Relaxed structures from a DFT study of these cases:
- H2 adsorbed on a full inhibitor layer of ethanol (bound by EtOH + OH* → C2H5O* + H2O; 5.6 per nm²) on Cu2O(100) with 5.6 bridging OH per nm² (a model of copper's native oxide)
- the reaction C2H5O* + H2 → EtOH + H* at a full inhibitor layer of ethanol (bound by EtOH + OH* → C2H5O* + H2O; 5.6 per nm²) on Cu2O(100) with 5.6 bridging OH per nm² (a model of copper's native oxide)

They can include metastable forms and reference structures, such as a clean host or a free molecule. Learned potentials proposed many of the starting structures, and made any amorphous part.

A slab (C16Cu64H48O40), relaxed in r2SCAN+rVV10 with the first 56 atoms held:
168
Lattice="11.9648 0 0 0 11.9648 0 0 0 27.5" pbc="T T F"
H 2.984 0.804 6.008
H 8.967 0.816 6.012
H 5.975 3.802 6.002
H 11.955 3.81 6.005
H 2.991 6.791 6.003
H 8.97 6.787 6
H 5.982 9.79 6.003
H 11.963 9.783 6.015
O 5.976 2.989 6.521
O 11.957 2.994 6.521
O 2.989 5.976 6.522
O 8.971 5.975 6.521
O 5.98 8.975 6.521
O 11.962 8.967 6.53
O 2.984 11.954 6.526
O 8.966 11.963 6.525
Cu 1.565 0.014 7.71
Cu 4.402 0.014 7.711
Cu 7.549 0.019 7.711
Cu 10.384 0.017 7.71
Cu 1.411 3.013 7.706
Cu 4.558 3.011 7.706
Cu 7.394 3.013 7.707
Cu 10.54 3.014 7.707
Cu 1.57 6.001 7.706
Cu 4.406 5.999 7.708
Cu 7.552 5.999 7.706
Cu 10.388 6.001 7.708
Cu 1.416 8.988 7.714
Cu 4.563 8.997 7.706
Cu 7.397 8.995 7.708
Cu 10.542 8.988 7.713
O 5.975 0.001 8.656
O 2.984 2.989 8.651
O 8.967 2.991 8.653
O 5.98 5.982 8.652
O 11.962 5.983 8.652
O 2.992 8.972 8.655
O 8.968 8.971 8.656
O 11.957 11.963 8.655
Cu 2.983 1.487 9.713
Cu 5.978 1.505 9.71
Cu 8.969 1.488 9.714
Cu 11.959 1.503 9.708
Cu 2.985 4.491 9.708
Cu 5.98 4.481 9.716
Cu 8.97 4.493 9.71
Cu 11.96 4.482 9.714
Cu 2.989 7.469 9.715
Cu 5.978 7.486 9.708
Cu 8.969 7.469 9.718
Cu 11.961 7.485 9.71
Cu 2.986 10.476 9.71
Cu 5.977 10.463 9.717
Cu 8.969 10.476 9.71
Cu 11.958 10.46 9.715
O 5.975 2.991 10.791
O 11.958 2.99 10.787
O 2.987 5.977 10.788
O 8.968 5.978 10.792
O 5.976 8.97 10.79
O 11.956 8.97 10.791
O 2.982 11.962 10.79
O 8.968 11.962 10.79
Cu 4.463 0.003 11.881
Cu 10.447 0.001 11.882
Cu 1.472 2.994 11.881
Cu 4.489 2.985 11.871
Cu 7.455 2.995 11.882
Cu 10.473 2.984 11.869
Cu 1.502 5.975 11.87
Cu 4.466 5.983 11.881
Cu 7.483 5.974 11.873
Cu 10.449 5.984 11.882
Cu 1.471 8.975 11.882
Cu 4.49 8.965 11.871
Cu 7.455 8.974 11.882
Cu 10.471 8.965 11.873
Cu 1.498 11.956 11.872
Cu 7.482 11.957 11.871
O 5.977 0 12.922
O 2.984 2.991 12.924
O 8.969 2.99 12.922
O 5.978 5.983 12.925
O 11.963 5.983 12.923
O 2.985 8.972 12.923
O 8.967 8.971 12.926
O 11.959 11.963 12.926
Cu 2.947 1.4 13.844
Cu 8.927 1.4 13.844
Cu 5.932 4.392 13.845
Cu 11.918 4.393 13.844
Cu 2.948 7.383 13.846
Cu 8.93 7.381 13.847
Cu 5.93 10.374 13.842
Cu 11.914 10.373 13.847
Cu 0.023 1.578 13.866
Cu 6.004 1.579 13.867
Cu 3.017 4.57 13.868
Cu 9.003 4.568 13.868
Cu 0.023 7.56 13.869
Cu 6.003 7.562 13.868
Cu 3.016 10.549 13.868
Cu 8.998 10.551 13.869
O 2.906 -0.001 15.057
O 8.886 0 15.058
O 5.892 2.991 15.059
O 11.876 2.992 15.057
O 2.906 5.983 15.06
O 8.891 5.98 15.061
O 5.889 8.975 15.059
O 11.873 8.972 15.061
H 4.88 0.164 15.702
H 10.861 0.168 15.703
H 1.886 3.163 15.699
H 7.868 3.163 15.7
H 4.881 6.149 15.705
H 10.866 6.145 15.705
H 1.884 9.148 15.7
H 7.864 9.155 15.699
C 3.862 0.103 16.117
C 9.843 0.105 16.118
C 0.87 3.097 16.116
C 6.851 3.097 16.117
C 3.863 6.086 16.12
C 9.849 6.082 16.12
C 0.868 9.079 16.119
C 6.848 9.083 16.117
H 1.013 0.992 16.541
H 6.994 0.992 16.543
H 3.999 3.981 16.548
H 9.983 3.978 16.547
H 1.017 6.974 16.544
H 7.001 6.979 16.539
H 9.98 9.965 16.548
H 3.673 1.048 16.641
H 9.653 1.048 16.644
H 0.678 4.039 16.644
H 6.66 4.039 16.645
H 3.673 7.029 16.646
H 9.66 7.026 16.648
H 0.674 10.02 16.647
H 3.997 9.964 16.551
H 6.652 10.024 16.646
C 0.78 1.924 17.066
C 6.763 1.925 17.067
C 3.769 4.915 17.071
C 9.754 4.911 17.071
C 0.783 7.905 17.068
C 6.765 7.909 17.065
C 3.766 10.899 17.071
C 9.749 10.899 17.07
H 5.765 1.852 17.504
H 11.746 1.851 17.501
H 2.769 4.845 17.505
H 8.755 4.842 17.505
H 5.768 7.831 17.503
H 11.75 7.829 17.505
H 2.766 10.831 17.503
H 8.75 10.829 17.504
H 1.503 2.049 17.877
H 7.486 2.05 17.878
H 4.49 5.039 17.884
H 10.476 5.034 17.883
H 1.506 8.032 17.879
H 7.489 8.036 17.875
H 4.486 11.025 17.884
H 10.471 11.024 17.883

A slab (C16Cu64H50O40), relaxed in r2SCAN+rVV10 with the first 56 atoms held:
170
Lattice="11.9648 0 0 0 11.9648 0 0 0 27.5" pbc="T T F"
H 2.984 0.804 6.008
H 8.967 0.816 6.012
H 5.975 3.802 6.002
H 11.955 3.81 6.005
H 2.991 6.791 6.003
H 8.97 6.787 6
H 5.982 9.79 6.003
H 11.963 9.783 6.015
O 5.976 2.989 6.521
O 11.957 2.994 6.521
O 2.989 5.976 6.522
O 8.971 5.975 6.521
O 5.98 8.975 6.521
O 11.962 8.967 6.53
O 2.984 11.954 6.526
O 8.966 11.963 6.525
Cu 1.565 0.014 7.71
Cu 4.402 0.014 7.711
Cu 7.549 0.019 7.711
Cu 10.384 0.017 7.71
Cu 1.411 3.013 7.706
Cu 4.558 3.011 7.706
Cu 7.394 3.013 7.707
Cu 10.54 3.014 7.707
Cu 1.57 6.001 7.706
Cu 4.406 5.999 7.708
Cu 7.552 5.999 7.706
Cu 10.388 6.001 7.708
Cu 1.416 8.988 7.714
Cu 4.563 8.997 7.706
Cu 7.397 8.995 7.708
Cu 10.542 8.988 7.713
O 5.975 0.001 8.656
O 2.984 2.989 8.651
O 8.967 2.991 8.653
O 5.98 5.982 8.652
O 11.962 5.983 8.652
O 2.992 8.972 8.655
O 8.968 8.971 8.656
O 11.957 11.963 8.655
Cu 2.983 1.487 9.713
Cu 5.978 1.505 9.71
Cu 8.969 1.488 9.714
Cu 11.959 1.503 9.708
Cu 2.985 4.491 9.708
Cu 5.98 4.481 9.716
Cu 8.97 4.493 9.71
Cu 11.96 4.482 9.714
Cu 2.989 7.469 9.715
Cu 5.978 7.486 9.708
Cu 8.969 7.469 9.718
Cu 11.961 7.485 9.71
Cu 2.986 10.476 9.71
Cu 5.977 10.463 9.717
Cu 8.969 10.476 9.71
Cu 11.958 10.46 9.715
O 5.972 2.991 10.791
O 11.961 2.99 10.787
O 2.985 5.977 10.788
O 8.97 5.978 10.792
O 5.981 8.97 10.79
O 11.95 8.97 10.792
O 2.983 11.962 10.79
O 8.968 11.962 10.79
Cu 4.464 0.001 11.879
Cu 10.447 0.003 11.882
Cu 1.474 2.995 11.881
Cu 4.487 2.983 11.872
Cu 7.454 2.997 11.879
Cu 10.476 2.984 11.869
Cu 1.502 5.975 11.872
Cu 4.465 5.987 11.88
Cu 7.485 5.974 11.873
Cu 10.45 5.986 11.884
Cu 1.467 8.975 11.88
Cu 4.493 8.963 11.868
Cu 7.457 8.976 11.886
Cu 10.467 8.963 11.878
Cu 1.499 11.953 11.872
Cu 7.483 11.956 11.871
O 2.985 2.991 12.927
O 8.969 2.993 12.918
O -0.001 5.988 12.926
O 5.979 5.988 12.922
O 2.985 8.969 12.915
O 8.966 8.97 12.936
O 5.978 11.963 12.921
O 11.96 11.961 12.925
Cu 2.952 1.397 13.842
Cu 8.928 1.404 13.84
Cu 5.933 4.396 13.84
Cu 11.925 4.396 13.843
Cu 2.952 7.384 13.844
Cu 5.941 10.375 13.845
Cu 11.91 10.372 13.848
Cu 0.031 1.577 13.864
Cu 6.003 1.579 13.863
Cu 3.022 4.572 13.868
Cu 9.007 4.567 13.868
Cu 8.939 7.379 13.855
Cu 0.018 7.565 13.873
Cu 6.012 7.564 13.87
Cu 3.022 10.545 13.863
Cu 9.001 10.553 13.872
O 8.89 0.007 15.058
O 5.89 2.994 15.051
O 11.888 2.992 15.053
O 2.914 5.985 15.059
O 8.9 5.975 15.065
O 5.904 8.976 15.062
O 11.867 8.976 15.067
O 2.914 11.958 15.053
H 4.89 0.153 15.698
H 10.866 0.172 15.699
H 1.899 3.169 15.694
H 7.865 3.159 15.697
H 4.89 6.146 15.703
H 10.875 6.133 15.712
H 7.879 9.148 15.704
H 1.88 9.154 15.701
C 3.872 0.096 16.113
C 9.848 0.121 16.116
C 0.883 3.093 16.112
C 6.847 3.097 16.112
C 3.872 6.088 16.119
C 9.856 6.071 16.126
C 0.866 9.083 16.121
C 6.862 9.081 16.12
H 1.04 0.986 16.518
H 6.981 0.992 16.537
H 9.989 3.963 16.545
H 1.018 6.978 16.543
H 7.005 6.976 16.545
H 3.999 9.956 16.545
H 3.685 1.041 16.637
H 9.664 1.073 16.629
H 0.687 4.03 16.648
H 3.998 3.984 16.55
H 6.658 4.04 16.639
H 3.686 7.034 16.643
H 6.67 10.023 16.649
H 9.971 9.987 16.573
H 9.668 7.012 16.657
H 0.672 10.024 16.652
C 0.801 1.911 17.05
C 6.752 1.925 17.061
C 3.774 4.919 17.072
C 9.76 4.895 17.072
C 0.785 7.909 17.07
C 6.773 7.908 17.07
C 3.773 10.892 17.066
C 9.748 10.929 17.083
H 11.768 1.828 17.484
H 5.753 1.856 17.495
H 8.76 4.824 17.506
H 2.775 4.855 17.508
H 5.776 7.835 17.506
H 11.754 7.831 17.51
H 2.774 10.827 17.501
H 8.749 10.872 17.521
H 1.521 2.034 17.864
H 7.474 2.047 17.873
H 4.497 5.041 17.883
H 10.482 5.015 17.884
H 1.511 8.035 17.878
H 7.497 8.032 17.881
H 4.496 11.014 17.878
H 10.473 11.059 17.892
H 9.832 2.46 19.31
H 9.746 1.727 19.394

A slab (C16Cu64H50O40), relaxed in r2SCAN+rVV10 with the first 56 atoms held:
170
Lattice="11.9648 0 0 0 11.9648 0 0 0 27.5" pbc="T T F"
H 2.984 0.804 6.008
H 8.967 0.816 6.012
H 5.975 3.802 6.002
H 11.955 3.81 6.005
H 2.991 6.791 6.003
H 8.97 6.787 6
H 5.982 9.79 6.003
H 11.963 9.783 6.015
O 5.976 2.989 6.521
O 11.957 2.994 6.521
O 2.989 5.976 6.522
O 8.971 5.975 6.521
O 5.98 8.975 6.521
O 11.962 8.967 6.53
O 2.984 11.954 6.526
O 8.966 11.963 6.525
Cu 1.565 0.014 7.71
Cu 4.402 0.014 7.711
Cu 7.549 0.019 7.711
Cu 10.384 0.017 7.71
Cu 1.411 3.013 7.706
Cu 4.558 3.011 7.706
Cu 7.394 3.013 7.707
Cu 10.54 3.014 7.707
Cu 1.57 6.001 7.706
Cu 4.406 5.999 7.708
Cu 7.552 5.999 7.706
Cu 10.388 6.001 7.708
Cu 1.416 8.988 7.714
Cu 4.563 8.997 7.706
Cu 7.397 8.995 7.708
Cu 10.542 8.988 7.713
O 5.975 0.001 8.656
O 2.984 2.989 8.651
O 8.967 2.991 8.653
O 5.98 5.982 8.652
O 11.962 5.983 8.652
O 2.992 8.972 8.655
O 8.968 8.971 8.656
O 11.957 11.963 8.655
Cu 2.983 1.487 9.713
Cu 5.978 1.505 9.71
Cu 8.969 1.488 9.714
Cu 11.959 1.503 9.708
Cu 2.985 4.491 9.708
Cu 5.98 4.481 9.716
Cu 8.97 4.493 9.71
Cu 11.96 4.482 9.714
Cu 2.989 7.469 9.715
Cu 5.978 7.486 9.708
Cu 8.969 7.469 9.718
Cu 11.961 7.485 9.71
Cu 2.986 10.476 9.71
Cu 5.977 10.463 9.717
Cu 8.969 10.476 9.71
Cu 11.958 10.46 9.715
O 0.013 2.99 10.784
O 5.971 2.992 10.788
O 2.993 5.977 10.79
O 8.958 5.978 10.793
O 5.993 8.971 10.793
O 11.931 8.97 10.795
O 2.979 11.962 10.788
O 8.969 11.959 10.789
Cu 4.461 0.025 11.875
Cu 1.484 2.999 11.885
Cu 4.5 2.997 11.883
Cu 7.464 2.982 11.857
Cu 10.49 2.967 11.855
Cu 1.503 5.971 11.867
Cu 4.466 5.992 11.894
Cu 7.475 5.983 11.882
Cu 10.444 5.975 11.878
Cu 10.455 8.94 11.893
Cu 1.459 8.977 11.871
Cu 4.494 8.971 11.857
Cu 7.459 8.956 11.908
Cu 1.495 11.955 11.871
Cu 7.481 11.963 11.865
Cu 10.446 11.957 11.882
O 5.976 0.048 12.914
O 11.958 0 12.926
O 8.979 2.945 12.891
O 2.996 3.005 12.93
O 5.976 6.012 12.945
O 11.961 5.967 12.916
O 2.981 8.977 12.901
O 8.962 8.916 12.97
Cu 2.939 1.412 13.837
Cu 8.933 1.367 13.833
Cu 11.905 4.373 13.832
Cu 8.952 4.554 13.786
Cu 2.936 7.391 13.833
Cu 5.908 10.41 13.809
Cu 11.911 10.365 13.83
Cu 3.025 10.557 13.847
Cu 0.007 1.579 13.869
Cu 6.088 1.61 13.882
Cu 6.057 4.429 13.875
Cu 2.993 4.582 13.868
Cu 8.963 7.353 13.938
Cu 0.016 7.539 13.87
Cu 5.97 7.59 13.891
Cu 8.986 10.51 13.883
O 2.912 0.006 15.041
O 5.812 9.03 15.043
O 11.884 8.964 15.046
O 6.059 3.023 15.079
O 11.83 2.986 15.066
O 8.891 5.893 15.071
O 2.883 5.995 15.054
O 8.883 11.938 15.057
H 4.889 0.142 15.686
H 10.858 0.133 15.703
H 8.036 3.08 15.749
H 1.824 3.241 15.727
H 4.859 6.177 15.686
H 1.904 9.135 15.66
H 10.841 6.093 15.791
H 7.745 9.06 15.822
C 3.869 0.123 16.099
C 9.84 0.067 16.117
C 0.812 3.098 16.134
C 7.007 3.078 16.149
C 9.857 5.726 16.119
C 3.846 6.085 16.108
C 0.891 9.085 16.09
C 6.703 9.185 16.154
H 9.967 4.654 16.317
H 1.075 0.989 16.468
H 4.033 3.973 16.48
H 9.97 9.924 16.519
H 6.606 10.213 16.523
H 7.006 0.969 16.567
H 3.705 1.09 16.592
H 1.017 6.988 16.555
H 0.713 10.039 16.6
H 3.913 9.998 16.589
H 9.651 1.006 16.653
H 0.563 4.005 16.702
H 6.866 4.032 16.673
H 3.644 7.01 16.661
H 6.51 7.175 16.89
C 0.793 1.882 17.033
C 3.785 4.887 17.028
C 6.82 1.911 17.092
C 0.799 7.933 17.063
C 9.745 10.851 17.055
C 3.732 10.954 17.088
H 9.301 7.52 17.17
C 6.38 8.198 17.25
C 9.409 6.45 17.365
H 11.769 1.731 17.47
H 5.806 1.901 17.495
H 2.792 4.784 17.469
H 11.767 7.883 17.502
H 8.747 10.779 17.493
H 2.733 10.942 17.53
H 5.352 8.324 17.593
H 8.449 6.061 17.709
H 1.511 2.013 17.847
H 4.512 5.006 17.838
H 7.522 1.984 17.927
H 1.527 8.065 17.869
H 10.47 10.96 17.867
H 4.465 11.066 17.892
H 7.051 8.347 18.1
H 9.878 3.251 18.238
H 10.141 6.314 18.165
H 9.773 3.456 18.945

A slab (C16Cu64H48O40), relaxed in r2SCAN+rVV10 with the first 56 atoms held:
168
Lattice="11.9648 0 0 0 11.9648 0 0 0 27.5" pbc="T T F"
H 2.984 0.804 6.008
H 8.967 0.816 6.012
H 5.975 3.802 6.002
H 11.955 3.81 6.005
H 2.991 6.791 6.003
H 8.97 6.787 6
H 5.982 9.79 6.003
H 11.963 9.783 6.015
O 5.976 2.989 6.521
O 11.957 2.994 6.521
O 2.989 5.976 6.522
O 8.971 5.975 6.521
O 5.98 8.975 6.521
O 11.962 8.967 6.53
O 2.984 11.954 6.526
O 8.966 11.963 6.525
Cu 1.565 0.014 7.71
Cu 4.402 0.014 7.711
Cu 7.549 0.019 7.711
Cu 10.384 0.017 7.71
Cu 1.411 3.013 7.706
Cu 4.558 3.011 7.706
Cu 7.394 3.013 7.707
Cu 10.54 3.014 7.707
Cu 1.57 6.001 7.706
Cu 4.406 5.999 7.708
Cu 7.552 5.999 7.706
Cu 10.388 6.001 7.708
Cu 1.416 8.988 7.714
Cu 4.563 8.997 7.706
Cu 7.397 8.995 7.708
Cu 10.542 8.988 7.713
O 5.975 0.001 8.656
O 2.984 2.989 8.651
O 8.967 2.991 8.653
O 5.98 5.982 8.652
O 11.962 5.983 8.652
O 2.992 8.972 8.655
O 8.968 8.971 8.656
O 11.957 11.963 8.655
Cu 2.983 1.487 9.713
Cu 5.978 1.505 9.71
Cu 8.969 1.488 9.714
Cu 11.959 1.503 9.708
Cu 2.985 4.491 9.708
Cu 5.98 4.481 9.716
Cu 8.97 4.493 9.71
Cu 11.96 4.482 9.714
Cu 2.989 7.469 9.715
Cu 5.978 7.486 9.708
Cu 8.969 7.469 9.718
Cu 11.961 7.485 9.71
Cu 2.986 10.476 9.71
Cu 5.977 10.463 9.717
Cu 8.969 10.476 9.71
Cu 11.958 10.46 9.715
O 5.996 2.991 10.787
O 11.954 2.991 10.784
O 2.973 5.977 10.789
O 8.979 5.978 10.793
O 0.009 8.971 10.796
O 5.95 8.97 10.793
O 2.984 11.959 10.789
O 8.962 11.962 10.788
Cu 10.443 0.025 11.876
Cu 1.481 2.98 11.855
Cu 4.506 2.966 11.855
Cu 7.47 3 11.884
Cu 10.484 2.997 11.881
Cu 1.495 5.985 11.882
Cu 4.458 5.974 11.875
Cu 7.486 5.975 11.865
Cu 10.453 5.996 11.895
Cu 4.473 8.938 11.892
Cu 1.477 8.951 11.911
Cu 7.441 8.981 11.871
Cu 10.474 8.973 11.861
Cu 1.497 11.96 11.867
Cu 4.463 11.954 11.88
Cu 7.477 11.954 11.87
O 11.957 0.047 12.915
O 2.995 2.943 12.89
O 8.982 3.005 12.929
O 5.976 5.972 12.911
O 11.961 6.018 12.947
O 8.962 8.985 12.905
O 5.974 11.96 12.924
O 2.982 8.903 12.971
Cu 2.949 1.362 13.829
Cu 8.918 1.414 13.839
Cu 5.929 4.378 13.826
Cu 2.974 4.55 13.788
Cu 8.922 7.397 13.833
Cu 5.93 10.363 13.832
Cu 11.888 10.411 13.812
Cu 0.102 1.609 13.882
Cu 5.994 1.575 13.865
Cu 0.067 4.429 13.868
Cu 8.981 4.585 13.863
Cu 2.991 7.344 13.947
Cu 5.993 7.538 13.873
Cu 11.949 7.594 13.895
Cu 3.002 10.5 13.882
Cu 9.001 10.565 13.852
O 8.884 0.013 15.048
O 8.87 5.997 15.05
O 5.901 8.963 15.049
O 11.788 9.034 15.048
O 0.068 3.024 15.075
O 5.862 2.989 15.054
O 2.91 5.883 15.079
O 2.901 11.932 15.051
H 4.877 0.126 15.694
H 10.861 0.157 15.695
H 2.049 3.092 15.731
H 7.828 3.196 15.713
H 10.845 6.182 15.684
H 7.886 9.13 15.662
H 4.859 6.037 15.815
H 1.757 9.062 15.827
C 3.859 0.063 16.11
C 9.84 0.132 16.107
C 1.023 3.091 16.138
C 6.81 3.1 16.12
C 3.861 5.705 16.139
C 9.832 6.087 16.106
C 6.874 9.079 16.093
C 0.716 9.189 16.158
H 3.937 4.632 16.356
H 6.998 0.994 16.516
H 10.024 3.975 16.474
H 6.998 6.981 16.548
H 3.987 9.921 16.518
H 0.621 10.22 16.524
H 1.039 0.985 16.573
H 3.673 1.004 16.642
H 9.671 1.096 16.603
H 6.696 10.032 16.607
H 9.894 10.005 16.589
H 0.884 4.048 16.657
H 6.593 4.031 16.661
H 9.627 7.01 16.66
H 0.517 7.183 16.9
C 9.773 4.888 17.023
C 0.851 1.93 17.092
C 6.745 1.913 17.054
C 6.78 7.923 17.06
C 3.764 10.85 17.052
C 9.708 10.958 17.092
H 3.345 7.531 17.155
C 0.39 8.207 17.258
C 3.423 6.462 17.369
H 5.748 1.811 17.487
H 11.804 1.916 17.502
H 8.779 4.781 17.463
H 5.784 7.872 17.499
H 2.766 10.781 17.491
H 8.709 10.939 17.533
H 11.327 8.337 17.6
H 2.45 6.106 17.71
H 10.497 5.007 17.834
H 1.559 2.014 17.92
H 7.464 2.041 17.868
H 7.508 8.051 17.867
H 4.491 10.961 17.862
H 10.44 11.071 17.896
H 1.062 8.356 18.106
H 4.144 6.322 18.178

A slab (C14Cu64H44O39), relaxed in r2SCAN+rVV10 with the first 56 atoms held:
161
Lattice="11.9648 0 0 0 11.9648 0 0 0 27.5" pbc="T T F"
H 2.984 0.804 6.008
H 8.967 0.816 6.012
H 5.975 3.802 6.002
H 11.955 3.81 6.005
H 2.991 6.791 6.003
H 8.97 6.787 6
H 5.982 9.79 6.003
H 11.963 9.783 6.015
O 5.976 2.989 6.521
O 11.957 2.994 6.521
O 2.989 5.976 6.522
O 8.971 5.975 6.521
O 5.98 8.975 6.521
O 11.962 8.967 6.53
O 2.984 11.954 6.526
O 8.966 11.963 6.525
Cu 1.565 0.014 7.71
Cu 4.402 0.014 7.711
Cu 7.549 0.019 7.711
Cu 10.384 0.017 7.71
Cu 1.411 3.013 7.706
Cu 4.558 3.011 7.706
Cu 7.394 3.013 7.707
Cu 10.54 3.014 7.707
Cu 1.57 6.001 7.706
Cu 4.406 5.999 7.708
Cu 7.552 5.999 7.706
Cu 10.388 6.001 7.708
Cu 1.416 8.988 7.714
Cu 4.563 8.997 7.706
Cu 7.397 8.995 7.708
Cu 10.542 8.988 7.713
O 5.975 0.001 8.656
O 2.984 2.989 8.651
O 8.967 2.991 8.653
O 5.98 5.982 8.652
O 11.962 5.983 8.652
O 2.992 8.972 8.655
O 8.968 8.971 8.656
O 11.957 11.963 8.655
Cu 2.983 1.487 9.713
Cu 5.978 1.505 9.71
Cu 8.969 1.488 9.714
Cu 11.959 1.503 9.708
Cu 2.985 4.491 9.708
Cu 5.98 4.481 9.716
Cu 8.97 4.493 9.71
Cu 11.96 4.482 9.714
Cu 2.989 7.469 9.715
Cu 5.978 7.486 9.708
Cu 8.969 7.469 9.718
Cu 11.961 7.485 9.71
Cu 2.986 10.476 9.71
Cu 5.977 10.463 9.717
Cu 8.969 10.476 9.71
Cu 11.958 10.46 9.715
O 5.971 2.991 10.778
O 11.957 2.99 10.776
O 3.019 5.978 10.795
O 8.916 5.979 10.795
O 0.001 8.97 10.791
O 5.981 8.97 10.791
O 3.029 11.962 10.796
O 8.94 11.96 10.797
Cu 4.46 2.994 11.828
Cu 7.489 2.974 11.816
Cu 4.503 0.029 11.906
Cu 7.466 0.015 11.905
Cu 1.464 2.993 11.869
Cu 10.478 2.966 11.856
Cu 7.44 5.949 11.901
Cu 1.511 5.982 11.852
Cu 4.483 5.961 11.919
Cu 10.417 5.984 11.861
Cu 1.485 8.99 11.878
Cu 4.499 8.975 11.879
Cu 7.459 8.977 11.886
Cu 10.475 8.97 11.864
Cu 1.533 11.959 11.865
Cu 10.438 11.961 11.871
O 0.009 0.001 12.891
O 8.975 2.942 12.896
O 2.971 3.003 12.907
O 11.948 5.982 12.878
O 2.993 9.004 12.929
O 8.977 8.981 12.925
O 5.986 0.081 13.001
O 5.968 5.904 13.011
Cu 5.995 1.81 13.721
Cu 6.001 4.174 13.724
Cu 0.026 1.572 13.845
Cu 11.911 4.401 13.813
Cu 8.905 4.522 13.829
Cu 2.95 7.402 13.828
Cu 8.926 7.389 13.842
Cu 0.006 7.546 13.844
Cu 5.963 10.408 13.835
Cu 11.929 10.385 13.826
Cu 3.022 1.434 13.859
Cu 8.915 1.388 13.869
Cu 2.985 4.579 13.851
Cu 6.023 7.533 13.863
Cu 3.097 10.577 13.879
Cu 8.988 10.559 13.871
H 5.988 2.991 14.758
O 11.869 2.996 15.021
O 2.9 5.995 15.036
O 8.804 5.952 14.996
O 5.929 8.978 15.017
O 11.887 8.972 15.021
O 3.046 0.035 15.065
O 8.866 11.956 15.08
H 4.885 6.164 15.649
H 5.027 0.165 15.717
H 10.841 0.189 15.717
H 1.86 3.231 15.694
H 1.891 9.097 15.695
H 7.899 9.09 15.685
H 10.725 5.958 15.806
C 4.005 0.118 16.126
C 9.828 0.089 16.137
C 0.842 3.113 16.096
C 9.674 5.913 16.132
C 3.876 6.089 16.081
C 0.866 9.047 16.095
C 6.875 9.074 16.087
H 9.689 3.773 16.35
H 1.063 1.005 16.474
H 4.024 3.979 16.478
H 0.957 6.935 16.489
H 10.016 9.941 16.504
H 4.081 9.97 16.524
H 0.604 4.034 16.643
H 3.688 7.023 16.624
H 6.922 6.977 16.567
H 0.684 9.986 16.632
H 6.715 10.037 16.587
H 9.616 1.012 16.69
H 3.827 1.057 16.664
H 9.479 6.81 16.732
C 9.429 4.658 16.94
C 0.793 1.915 17.017
C 3.806 4.906 17.017
C 0.731 7.862 17.024
C 6.725 7.931 17.064
C 3.871 10.901 17.06
C 9.772 10.855 17.055
H 8.379 4.59 17.232
H 11.762 1.794 17.448
H 11.684 7.803 17.43
H 2.816 4.826 17.472
H 5.72 7.911 17.489
H 8.782 10.75 17.502
H 2.863 10.852 17.476
H 1.508 2.049 17.834
H 10.045 4.661 17.843
H 4.547 5.017 17.812
H 1.434 7.957 17.856
H 7.443 8.046 17.881
H 4.583 10.99 17.885
H 10.502 10.973 17.861
